Relaxed structures from a DFT study of interstitial H near the interface of nitrided SiO2 on 4H-SiC(11-20)

They can include metastable forms and reference structures, such as a clean host or a free molecule. Learned potentials proposed many of the starting structures, and made any amorphous part.

A periodic cell (C68H5N12O60Si107, charge -1), relaxed in r2SCAN:
252
Lattice="10.6618 0 0 0 10.0772 0 0.2082 1.0451 27.3764" pbc="T T T"
Si 2.586 0.234 0.637
C 2.689 2.176 0.604
Si 7.962 0.399 0.704
Si 0.922 2.916 0.652
Si 9.925 5.417 0.666
Si 6.163 7.833 0.703
C 6.245 9.706 0.716
Si 6.244 2.871 0.788
Si 4.556 5.309 0.774
Si 0.914 7.885 0.778
N 7.83 2.157 0.907
N 6.182 4.624 0.908
N 0.849 4.676 0.868
N 4.594 7.055 0.936
N 9.989 7.164 0.904
N 0.962 9.648 0.884
C 8.906 4.692 2.122
Si 0.033 0.271 2.188
Si 5.335 0.288 2.209
C 10.671 2.159 2.152
Si 3.554 2.78 2.219
Si 8.881 2.798 2.173
C 3.555 4.674 2.232
Si 1.792 5.307 2.21
Si 7.136 5.312 2.197
C 1.842 7.186 2.24
C 7.175 7.197 2.162
Si 3.614 7.781 2.218
Si 8.95 7.823 2.176
C 3.577 9.691 2.157
C 8.923 9.726 2.155
C 5.32 2.173 2.261
Si 2.687 0.246 3.728
Si 8.037 0.273 3.732
C 2.666 2.147 3.747
Si 0.89 2.781 3.733
Si 9.793 5.309 3.723
Si 6.272 7.824 3.735
C 6.255 9.717 3.739
C 8.035 2.177 3.758
Si 6.243 2.794 3.77
C 0.908 4.673 3.759
C 6.259 4.688 3.768
Si 4.469 5.305 3.766
C 4.49 7.205 3.781
C 9.801 7.21 3.755
Si 0.927 7.822 3.764
C 0.904 9.716 3.761
Si 5.368 0.264 5.279
Si 10.694 0.266 5.294
C 5.356 2.16 5.301
C 10.685 2.16 5.29
Si 3.574 2.778 5.286
Si 8.912 2.787 5.293
C 3.58 4.668 5.3
C 8.914 4.677 5.28
Si 1.801 5.3 5.291
Si 7.139 5.309 5.293
C 1.816 7.198 5.301
C 7.15 7.203 5.285
Si 3.595 7.824 5.3
Si 8.923 7.826 5.288
C 3.587 9.712 5.282
C 8.917 9.715 5.284
Si 2.699 0.265 6.826
Si 8.031 0.267 6.823
C 2.693 2.159 6.835
C 8.025 2.162 6.838
Si 0.917 2.782 6.826
Si 6.247 2.786 6.83
C 0.919 4.671 6.834
C 6.252 4.675 6.835
Si 4.474 5.302 6.831
Si 9.807 5.305 6.82
C 4.482 7.198 6.84
C 9.813 7.2 6.828
Si 0.928 7.822 6.83
Si 6.258 7.824 6.819
C 0.923 9.711 6.84
C 6.254 9.712 6.823
C 5.361 2.161 8.366
C 10.694 2.157 8.371
Si 3.584 2.783 8.374
Si 8.917 2.781 8.374
C 3.587 4.672 8.371
C 8.92 4.671 8.365
Si 1.811 5.301 8.366
Si 7.145 5.305 8.365
C 1.82 7.196 8.363
C 7.152 7.199 8.355
Si 3.596 7.822 8.373
Si 8.928 7.821 8.361
C 3.59 9.712 8.371
C 8.924 9.71 8.367
Si 5.368 10.343 8.357
Si 10.701 10.34 8.38
C 2.695 2.157 9.924
C 8.027 2.158 9.919
Si 0.915 2.776 9.912
Si 6.25 2.785 9.898
C 0.923 4.665 9.905
C 6.258 4.674 9.904
Si 4.483 5.303 9.903
Si 9.808 5.296 9.905
C 4.495 7.2 9.911
C 9.824 7.192 9.895
Si 0.94 7.816 9.899
Si 6.272 7.823 9.891
C 0.931 9.706 9.931
C 6.263 9.711 9.887
Si 2.707 10.338 9.918
Si 8.04 10.34 9.906
C 5.369 2.168 11.43
C 3.606 4.678 11.442
Si 1.82 5.288 11.435
Si 7.139 5.306 11.441
C 1.837 7.195 11.421
C 7.166 7.203 11.421
Si 8.953 7.82 11.432
C 8.928 9.712 11.449
Si 5.386 10.343 11.419
C 10.691 2.15 11.451
Si 3.579 2.785 11.465
Si 8.907 2.767 11.47
C 8.912 4.661 11.453
Si 3.618 7.82 11.456
C 3.599 9.717 11.464
Si 10.706 10.329 11.484
C 8.009 2.145 13.048
C 2.656 2.164 13.048
Si 0.88 2.74 13.02
Si 6.241 2.79 12.986
C 0.922 4.645 12.982
C 6.257 4.68 13.018
Si 4.472 5.309 13.003
Si 9.835 5.302 12.965
C 4.543 7.192 13.019
C 9.879 7.19 12.963
Si 0.986 7.808 12.98
Si 6.31 7.816 12.981
C 6.283 9.711 12.954
Si 8.061 10.316 13.02
Si 2.697 10.356 13.015
C 0.942 9.696 13.082
N 2.007 7.124 14.243
N 10.565 2.022 14.332
N 5.216 2.16 14.26
N 3.484 4.644 14.317
N 7.315 7.155 14.28
Si 1.876 5.389 14.416
Si 8.929 7.833 14.447
N 9.005 9.596 14.355
Si 5.342 10.474 14.378
Si 8.982 2.783 14.546
Si 3.636 2.891 14.479
Si 7.234 5.394 14.469
Si 3.584 7.838 14.489
C 3.644 9.705 14.491
C 8.992 4.685 14.551
Si 10.597 10.344 14.574
H 3.137 10.058 15.399
O 6.362 10.132 15.57
O 0.916 5.167 15.732
H 8.401 2.289 15.812
O 6.452 4.924 15.8
O 9.638 7.121 15.753
Si 9.976 5.51 15.93
O 4.185 7.325 15.905
O 3.145 2.53 16.003
O 0.463 9.904 16.074
O 4.165 4.678 17.138
Si 5.748 5.045 17.235
Si 6.426 10.014 17.154
Si 3.357 3.309 17.433
O 9.554 5.05 17.417
Si 4.657 7.6 17.429
O 5.159 9.125 17.6
O 7.797 9.303 17.55
O 5.862 6.567 17.747
Si 0.562 9.959 17.717
O 6.459 1.412 17.755
O 0.412 1.429 18.129
O 1.927 3.554 18.107
O 6.43 3.994 18.242
O 1.99 9.427 18.253
O 4.262 2.482 18.497
O 3.457 7.34 18.467
O 10.104 9.111 18.532
Si 5.871 2.551 18.715
Si 0.971 2.632 19.04
Si 9.918 5.013 19
Si 8.549 9.237 18.98
O 0.484 6.032 19.3
O 10.35 3.52 19.445
Si 2.793 8.524 19.353
O 7.914 7.975 19.754
O 8.67 5.474 19.92
O 8.282 10.549 19.89
O 3.987 9.345 20.047
O 6.362 2.313 20.21
O 1.833 2.109 20.291
O 1.826 7.91 20.492
Si 0.703 6.786 20.732
Si 8.479 6.857 20.774
Si 7.252 1.168 20.946
O 9.949 7.436 21.182
O 6.182 10.14 21.45
Si 4.595 9.739 21.512
Si 2.36 1.778 21.779
O 3.765 1.011 21.858
O 1.042 5.692 21.875
O 8.171 1.901 22.055
O 7.564 6.616 22.051
O 1.165 0.926 22.477
O 4.334 8.542 22.505
O 2.627 3.121 22.648
O 9.798 4.02 22.694
O 7.117 4.165 22.793
Si 8.398 3.213 22.998
Si 0.229 5.148 23.172
Si 6.873 5.722 23.247
O 5.328 6.065 23.43
H 3.284 6.899 23.889
Si 4.608 7.59 23.851
O 10.184 6.353 23.952
O 6.236 8.175 24.088
Si 0.963 10.823 24.076
Si 2.289 3.374 24.209
O 1.277 4.609 24.267
O 10.074 10.615 24.415
O 8.523 2.669 24.526
O 7.733 5.796 24.647
O 1.901 9.629 24.572
O 1.5 2.094 24.809
O 7.446 10.38 24.881
O 8.762 8.174 24.989
Si 8.775 1.188 25.118
O 3.578 3.65 25.13
Si 9.066 6.601 25.077
Si 7.258 8.782 25.113
O 4.173 8.512 25.279
Si 2.891 9.272 25.802
Si 4.017 3.993 26.632
O 9.537 6.13 26.569
O 3.34 10.635 26.649
O 9.025 1.224 26.72
O 6.907 8.392 26.654
H 0.386 3.637 26.8
O 4.087 5.625 26.849
O 1.915 8.449 26.833
O 5.568 3.478 26.855
H 5.916 11.087 27.196

A periodic cell (C68H5N12O60Si107, net moment 1 μB), relaxed in r2SCAN:
252
Lattice="10.6618 0 0 0 10.0772 0 0.2082 1.0451 27.3764" pbc="T T T"
Si 2.639 0.178 0.595
C 2.722 2.136 0.558
Si 0.945 2.88 0.633
Si 8.011 0.411 0.719
Si 9.943 5.375 0.681
Si 0.929 7.847 0.748
Si 6.194 7.821 0.706
C 6.3 9.695 0.696
Si 6.262 2.86 0.779
N 0.87 4.641 0.849
Si 4.582 5.293 0.772
N 7.847 2.159 0.909
N 6.206 4.612 0.893
N 4.622 7.044 0.903
N 10.01 7.118 0.918
N 1.014 9.613 0.856
C 0.036 2.131 2.131
C 8.927 4.667 2.123
C 7.2 7.176 2.148
C 3.618 9.664 2.124
C 8.96 9.703 2.146
Si 0.074 0.243 2.17
Si 5.373 0.268 2.196
C 5.343 2.152 2.242
Si 3.578 2.751 2.199
Si 8.906 2.78 2.176
C 3.577 4.648 2.214
Si 1.812 5.281 2.198
Si 7.158 5.288 2.194
C 1.864 7.162 2.216
Si 3.637 7.757 2.203
Si 8.973 7.801 2.184
Si 2.716 0.223 3.707
Si 8.066 0.251 3.729
C 2.689 2.123 3.723
C 8.059 2.154 3.748
Si 0.914 2.757 3.719
C 0.929 4.65 3.744
Si 9.816 5.287 3.724
C 9.825 7.189 3.75
Si 6.292 7.803 3.729
C 0.934 9.691 3.739
C 6.283 9.695 3.724
Si 6.266 2.772 3.76
C 6.279 4.665 3.756
Si 4.488 5.28 3.757
C 4.511 7.18 3.762
Si 0.953 7.798 3.75
Si 0.057 0.244 5.28
Si 5.39 0.244 5.269
C 0.046 2.138 5.273
C 5.377 2.139 5.285
Si 3.595 2.756 5.272
Si 8.934 2.766 5.287
C 3.599 4.646 5.286
C 8.934 4.655 5.271
Si 1.821 5.278 5.281
Si 7.159 5.288 5.287
C 1.836 7.175 5.286
C 7.17 7.182 5.273
Si 3.615 7.801 5.287
Si 8.944 7.805 5.284
C 3.61 9.691 5.261
C 8.941 9.693 5.273
C 2.712 2.138 6.817
C 8.043 2.142 6.826
Si 0.936 2.762 6.814
Si 6.266 2.766 6.821
C 0.937 4.65 6.82
C 6.269 4.655 6.823
Si 4.491 5.281 6.822
Si 9.825 5.285 6.814
C 4.499 7.178 6.825
C 9.831 7.179 6.819
Si 0.946 7.801 6.819
Si 6.275 7.804 6.81
C 0.943 9.69 6.824
C 6.273 9.692 6.809
Si 2.718 10.321 6.811
Si 8.051 10.325 6.815
C 7.167 7.179 8.344
Si 5.384 10.325 8.346
C 5.377 2.142 8.352
C 10.71 2.138 8.356
Si 3.6 2.763 8.361
Si 8.933 2.762 8.365
C 3.602 4.652 8.359
C 8.935 4.651 8.355
Si 1.826 5.282 8.356
Si 7.16 5.286 8.357
C 1.835 7.177 8.351
Si 3.611 7.803 8.361
Si 8.943 7.802 8.353
C 3.606 9.693 8.355
C 8.941 9.691 8.355
Si 10.717 10.321 8.368
C 2.709 2.139 9.909
C 8.04 2.14 9.907
Si 0.929 2.758 9.9
Si 6.263 2.767 9.888
C 0.935 4.647 9.893
C 6.27 4.656 9.894
Si 4.495 5.285 9.893
Si 9.82 5.279 9.896
C 4.507 7.182 9.9
C 9.836 7.175 9.886
Si 0.953 7.799 9.888
Si 6.284 7.805 9.881
C 0.944 9.688 9.919
C 6.276 9.693 9.876
Si 2.72 10.32 9.905
Si 8.053 10.323 9.896
C 10.702 2.133 11.438
C 5.379 2.152 11.42
C 8.921 4.645 11.442
C 3.616 4.661 11.431
Si 1.83 5.272 11.425
Si 7.148 5.29 11.433
C 1.847 7.179 11.411
C 7.175 7.187 11.412
Si 3.628 7.803 11.445
Si 8.963 7.803 11.421
C 8.938 9.695 11.438
Si 5.396 10.327 11.409
Si 3.59 2.769 11.453
Si 8.917 2.75 11.459
C 3.609 9.7 11.452
Si 10.716 10.313 11.472
C 6.291 9.696 12.948
C 2.664 2.149 13.036
C 8.017 2.13 13.038
Si 0.888 2.726 13.007
Si 6.248 2.775 12.977
C 0.928 4.63 12.973
C 6.263 4.665 13.011
Si 4.479 5.294 12.993
Si 9.842 5.287 12.954
C 4.551 7.176 13.011
C 9.886 7.175 12.954
Si 0.993 7.793 12.969
Si 6.317 7.802 12.971
Si 2.704 10.341 13.002
Si 8.068 10.302 13.007
C 0.949 9.681 13.073
N 2.012 7.11 14.236
N 10.573 2.009 14.322
N 5.222 2.146 14.254
N 3.49 4.63 14.309
N 7.321 7.142 14.271
N 9.008 9.583 14.345
Si 1.879 5.375 14.407
Si 8.934 7.821 14.433
Si 5.346 10.46 14.367
Si 8.989 2.769 14.534
Si 3.64 2.878 14.466
C 8.995 4.672 14.542
Si 7.238 5.383 14.46
Si 3.588 7.825 14.475
C 3.648 9.691 14.479
Si 10.598 10.333 14.559
H 3.139 10.046 15.385
O 6.349 10.117 15.576
O 0.916 5.157 15.726
O 9.642 7.114 15.745
H 8.41 2.275 15.803
O 6.455 4.93 15.801
Si 9.976 5.503 15.913
O 4.182 7.321 15.902
O 3.139 2.525 15.995
O 0.443 9.899 16.075
O 4.151 4.683 17.127
Si 5.735 5.049 17.224
Si 6.398 10.015 17.157
Si 3.331 3.321 17.413
O 9.534 5.056 17.406
Si 4.639 7.595 17.425
O 5.141 9.118 17.62
O 7.78 9.337 17.579
Si 0.534 9.973 17.708
O 6.414 1.411 17.769
O 5.841 6.564 17.762
O 0.389 1.444 18.119
O 1.898 3.577 18.085
O 6.406 3.998 18.244
O 1.959 9.436 18.255
O 4.219 2.501 18.504
O 3.427 7.334 18.459
O 10.085 9.141 18.563
Si 5.828 2.563 18.708
Si 0.94 2.659 19.013
Si 9.87 5.022 18.986
Si 8.532 9.281 19.001
O 0.433 6.042 19.311
Si 2.745 8.51 19.333
O 10.316 3.536 19.442
O 7.89 8.024 19.785
O 8.616 5.492 19.907
O 8.274 10.591 19.932
O 3.942 9.322 20.05
O 6.306 2.327 20.217
O 1.803 2.147 20.276
O 1.787 7.91 20.494
Si 0.661 6.788 20.735
Si 8.433 6.869 20.764
Si 7.212 1.204 20.951
O 9.901 7.406 21.225
O 6.155 10.14 21.441
Si 4.567 9.785 21.46
Si 2.357 1.826 21.745
O 3.765 1.055 21.825
O 1.037 5.712 21.893
O 7.463 6.642 22.027
O 8.055 1.964 22.11
O 1.204 0.94 22.473
O 4.301 8.593 22.519
O 2.639 3.162 22.621
O 9.682 4.114 22.631
O 6.996 4.23 22.905
Si 8.317 3.287 23.018
Si 0.18 5.152 23.155
Si 6.835 5.803 23.277
O 5.298 6.313 23.538
Si 4.941 7.891 23.822
O 10.173 6.361 23.967
O 6.395 8.538 24.039
Si 1.016 10.838 24.069
Si 2.312 3.388 24.19
O 1.198 4.539 24.241
O 10.111 10.764 24.388
O 8.55 2.812 24.557
O 1.87 9.571 24.561
O 7.682 5.979 24.658
O 1.65 2.052 24.816
O 8.877 8.258 25.027
O 7.553 10.531 25.006
O 3.599 3.747 25.083
Si 9.088 6.657 25.106
O 4.016 8.239 25.115
Si 8.875 1.359 25.173
Si 7.426 8.941 25.186
Si 2.861 9.171 25.776
H 10.565 9.475 26.456
Si 4.041 3.998 26.614
O 9.528 6.13 26.574
O 6.905 8.407 26.614
O 3.395 10.503 26.605
O 9.156 1.354 26.76
O 5.594 3.479 26.825
H 0.41 3.612 26.776
O 4.11 5.627 26.837
O 1.971 8.328 26.834
H 5.967 11.086 27.183

A periodic cell (C68H5N12O60Si107, net moment 1 μB), relaxed in r2SCAN:
252
Lattice="10.6618 0 0 0 10.0772 0 0.2082 1.0451 27.3764" pbc="T T T"
Si 2.626 0.186 0.606
C 2.715 2.145 0.567
Si 0.94 2.893 0.64
Si 8.007 0.411 0.73
Si 9.944 5.397 0.684
Si 6.19 7.827 0.713
C 6.294 9.7 0.704
Si 6.258 2.865 0.783
Si 4.579 5.299 0.781
Si 0.929 7.854 0.776
N 7.844 2.162 0.91
N 6.203 4.618 0.9
N 0.869 4.655 0.857
N 4.615 7.051 0.911
N 10.002 7.148 0.901
N 0.997 9.617 0.856
C 0.032 2.139 2.136
C 8.926 4.679 2.126
C 3.61 9.672 2.134
Si 0.066 0.25 2.175
Si 5.367 0.275 2.203
C 5.339 2.158 2.247
Si 3.574 2.757 2.206
Si 8.902 2.789 2.178
C 3.575 4.654 2.224
Si 1.811 5.285 2.208
Si 7.156 5.296 2.2
C 1.866 7.166 2.226
C 7.196 7.183 2.155
Si 3.637 7.765 2.213
Si 8.971 7.81 2.183
C 8.953 9.712 2.161
Si 2.711 0.23 3.716
Si 8.06 0.259 3.738
C 2.685 2.13 3.731
Si 0.909 2.764 3.726
Si 9.813 5.294 3.729
Si 6.29 7.81 3.736
C 0.929 9.698 3.745
C 6.277 9.702 3.732
C 8.055 2.162 3.753
Si 6.262 2.778 3.766
C 0.926 4.656 3.752
C 6.276 4.672 3.762
Si 4.486 5.286 3.766
C 4.508 7.187 3.771
C 9.821 7.195 3.753
Si 0.948 7.805 3.759
Si 0.051 0.251 5.287
Si 5.385 0.25 5.276
C 0.041 2.144 5.28
C 5.372 2.146 5.292
Si 3.591 2.762 5.279
Si 8.93 2.773 5.293
C 3.595 4.652 5.294
C 8.93 4.662 5.277
Si 1.817 5.284 5.289
Si 7.155 5.294 5.294
C 1.832 7.182 5.293
C 7.166 7.189 5.28
Si 3.611 7.808 5.295
Si 8.941 7.811 5.289
C 3.605 9.697 5.269
C 8.936 9.7 5.282
C 2.708 2.144 6.825
C 8.039 2.148 6.832
Si 0.931 2.767 6.822
Si 6.261 2.772 6.828
C 0.932 4.656 6.828
C 6.265 4.661 6.83
Si 4.487 5.287 6.83
Si 9.821 5.291 6.821
C 4.495 7.184 6.833
C 9.827 7.185 6.825
Si 0.942 7.807 6.826
Si 6.271 7.81 6.818
C 0.938 9.696 6.831
C 6.268 9.698 6.817
Si 2.714 10.327 6.819
Si 8.046 10.331 6.822
C 5.372 2.147 8.36
C 10.705 2.143 8.363
Si 3.596 2.769 8.369
Si 8.928 2.768 8.372
C 3.598 4.658 8.366
C 8.93 4.657 8.362
Si 1.821 5.288 8.364
Si 7.155 5.292 8.364
C 1.831 7.183 8.359
C 7.162 7.185 8.351
Si 3.606 7.809 8.369
Si 8.938 7.808 8.36
C 3.601 9.699 8.363
C 8.936 9.697 8.363
Si 5.379 10.33 8.354
Si 10.712 10.327 8.375
C 2.704 2.144 9.917
C 8.035 2.145 9.914
Si 0.924 2.763 9.908
Si 6.258 2.772 9.895
C 0.93 4.652 9.901
C 6.265 4.661 9.901
Si 4.49 5.29 9.901
Si 9.815 5.284 9.903
C 4.502 7.188 9.908
C 9.831 7.18 9.893
Si 0.948 7.804 9.896
Si 6.279 7.81 9.889
C 0.939 9.694 9.927
C 6.271 9.698 9.884
Si 2.715 10.325 9.913
Si 8.048 10.328 9.903
C 10.697 2.138 11.446
C 5.374 2.157 11.427
C 8.916 4.649 11.449
C 3.611 4.666 11.439
Si 1.825 5.276 11.433
Si 7.143 5.295 11.44
C 1.842 7.183 11.419
C 7.17 7.191 11.419
Si 8.957 7.808 11.429
C 8.933 9.7 11.446
Si 5.391 10.332 11.417
Si 3.585 2.774 11.46
Si 8.912 2.755 11.466
Si 3.623 7.808 11.452
C 3.604 9.705 11.46
Si 10.71 10.317 11.48
C 8.012 2.134 13.045
C 2.659 2.153 13.043
Si 0.883 2.729 13.015
Si 6.243 2.779 12.984
C 0.923 4.633 12.98
C 6.258 4.669 13.019
Si 4.473 5.298 13.001
Si 9.836 5.291 12.961
C 4.545 7.181 13.018
C 9.88 7.179 12.961
Si 0.988 7.797 12.977
Si 6.311 7.806 12.979
C 6.286 9.701 12.956
Si 2.698 10.345 13.01
Si 8.063 10.307 13.015
C 0.943 9.685 13.082
N 2.006 7.114 14.243
N 10.567 2.012 14.33
N 5.217 2.15 14.262
N 3.484 4.633 14.317
N 7.315 7.146 14.279
Si 1.873 5.378 14.415
Si 8.928 7.825 14.441
N 9.002 9.587 14.353
Si 5.34 10.463 14.376
Si 8.983 2.773 14.542
Si 3.635 2.881 14.474
C 8.989 4.676 14.547
Si 7.232 5.387 14.468
Si 3.581 7.829 14.483
C 3.643 9.694 14.487
Si 10.592 10.336 14.57
H 3.133 10.05 15.393
O 6.34 10.118 15.588
O 0.909 5.161 15.733
H 8.403 2.279 15.809
O 6.45 4.934 15.81
O 9.635 7.117 15.752
Si 9.968 5.505 15.917
O 4.174 7.322 15.909
O 3.134 2.526 16.001
O 0.435 9.9 16.087
O 4.144 4.684 17.133
Si 5.728 5.051 17.232
Si 6.384 10.015 17.169
Si 3.323 3.323 17.419
O 9.519 5.052 17.406
Si 4.627 7.595 17.434
O 5.123 9.12 17.63
O 7.762 9.331 17.595
Si 0.522 9.971 17.721
O 6.403 1.411 17.782
O 5.831 6.566 17.771
O 0.38 1.443 18.13
O 1.888 3.579 18.087
O 6.397 3.998 18.252
O 1.944 9.432 18.275
O 4.209 2.503 18.513
O 3.413 7.33 18.465
O 10.069 9.142 18.574
Si 5.818 2.565 18.719
Si 0.93 2.662 19.017
Si 9.854 5.02 18.986
Si 8.516 9.278 19.016
O 0.414 6.046 19.305
Si 2.732 8.501 19.347
O 10.305 3.537 19.445
O 7.875 8.022 19.804
O 8.599 5.489 19.907
O 8.258 10.589 19.946
O 3.931 9.303 20.071
O 6.295 2.329 20.228
O 1.797 2.158 20.282
O 1.775 7.896 20.507
Si 0.643 6.777 20.736
Si 8.417 6.859 20.774
Si 7.195 1.201 20.965
O 9.887 7.395 21.234
Si 4.552 9.778 21.48
O 6.137 10.141 21.453
O 3.741 1.044 21.836
Si 2.343 1.834 21.752
O 1.011 5.682 21.88
O 7.452 6.616 22.038
O 8.038 1.954 22.129
O 1.175 0.967 22.478
O 2.642 3.167 22.629
O 9.655 4.112 22.634
O 4.298 8.594 22.55
Si 8.306 3.271 23.042
O 6.982 4.212 22.952
Si 10.819 5.141 23.154
Si 6.83 5.792 23.302
O 5.298 6.308 23.57
H 2.573 6.744 23.653
Si 4.935 7.886 23.852
O 10.17 6.361 23.965
O 6.398 8.527 24.052
Si 1.026 10.837 24.075
Si 2.306 3.389 24.196
O 1.169 4.519 24.241
O 10.138 10.718 24.447
O 1.918 9.583 24.528
O 8.582 2.787 24.571
O 7.688 5.979 24.674
O 1.657 2.05 24.826
O 8.886 8.259 25.049
O 7.56 10.524 25.015
O 3.585 3.765 25.091
Si 9.095 6.659 25.114
Si 8.894 1.333 25.197
O 4.039 8.257 25.165
Si 7.43 8.934 25.198
Si 2.857 9.187 25.782
Si 4.033 4.008 26.622
O 9.538 6.128 26.579
O 6.904 8.406 26.625
O 3.389 10.511 26.622
O 9.165 1.324 26.785
O 5.586 3.488 26.831
H 0.405 3.627 26.782
O 4.103 5.636 26.848
O 1.891 8.381 26.803
H 5.963 11.092 27.19
